Relaxed crystal structures

InSn (I41md), relaxed in r2SCAN:
{"group": "I4_1md", "cell": {"a": 3.173, "c": 21.849}, "sites": [["In", "4a", 0, 0, 0], ["Sn", "4a", 0, 0, 0.3818]]}

InBi (I41md), relaxed in r2SCAN:
{"group": "I4_1md", "cell": {"a": 3.477, "c": 20.607}, "sites": [["In", "4a", 0, 0, 0], ["Bi", "4a", 0, 0, 0.3884]]}

InSn (I41md), relaxed in PBEsol:
{"group": "I4_1md", "cell": {"a": 3.152, "c": 21.534}, "sites": [["In", "4a", 0, 0, 0], ["Sn", "4a", 0, 0, 0.3819]]}

InPb (I41md), relaxed in r2SCAN:
{"group": "I4_1md", "cell": {"a": 3.313, "c": 21.829}, "sites": [["In", "4a", 0, 0, 0], ["Pb", "4a", 0, 0, 0.385]]}

CdIn (I41md), relaxed in r2SCAN:
{"group": "I4_1md", "cell": {"a": 3.294, "c": 18.226}, "sites": [["In", "4a", 0, 0, 0], ["Cd", "4a", 0, 0, 0.3862]]}

ZnGa (I41md), relaxed in r2SCAN:
{"group": "I4_1md", "cell": {"a": 2.876, "c": 15.909}, "sites": [["Ga", "4a", 0, 0, 0], ["Zn", "4a", 0, 0, 0.3867]]}

ZnAl (I41md), relaxed in r2SCAN:
{"group": "I4_1md", "cell": {"a": 2.848, "c": 16.054}, "sites": [["Al", "4a", 0, 0, 0], ["Zn", "4a", 0, 0, 0.3874]]}

HgIn (I41md), relaxed in r2SCAN:
{"group": "I4_1md", "cell": {"a": 3.378, "c": 18.284}, "sites": [["In", "4a", 0, 0, 0], ["Hg", "4a", 0, 0, 0.3858]]}

CdPb (I41md), relaxed in r2SCAN:
{"group": "I4_1md", "cell": {"a": 3.464, "c": 18.856}, "sites": [["Pb", "4a", 0, 0, 0], ["Cd", "4a", 0, 0, 0.3869]]}

TlIn (I41md), relaxed in r2SCAN:
{"group": "I4_1md", "cell": {"a": 3.24, "c": 21.933}, "sites": [["In", "4a", 0, 0, 0], ["Tl", "4a", 0, 0, 0.3815]]}

CdIn (I41md), relaxed in PBEsol:
{"group": "I4_1md", "cell": {"a": 3.214, "c": 18.528}, "sites": [["In", "4a", 0, 0, 0], ["Cd", "4a", 0, 0, 0.385]]}

CdIn (Cmcm), relaxed in r2SCAN:
{"group": "Cmcm", "cell": {"a": 3.039, "b": 17.798, "c": 3.564}, "sites": [["Cd", "4c", 0, 0.1932, 0.25], ["In", "4c", 0, 0.4283, 0.25]]}

CdIn (R-3m), relaxed in r2SCAN:
{"group": "R-3m", "cell": {"a": 3.185, "c": 32.773}, "sites": [["Cd", "6c", 0, 0, 0.128], ["In", "6c", 0, 0, 0.3779]]}
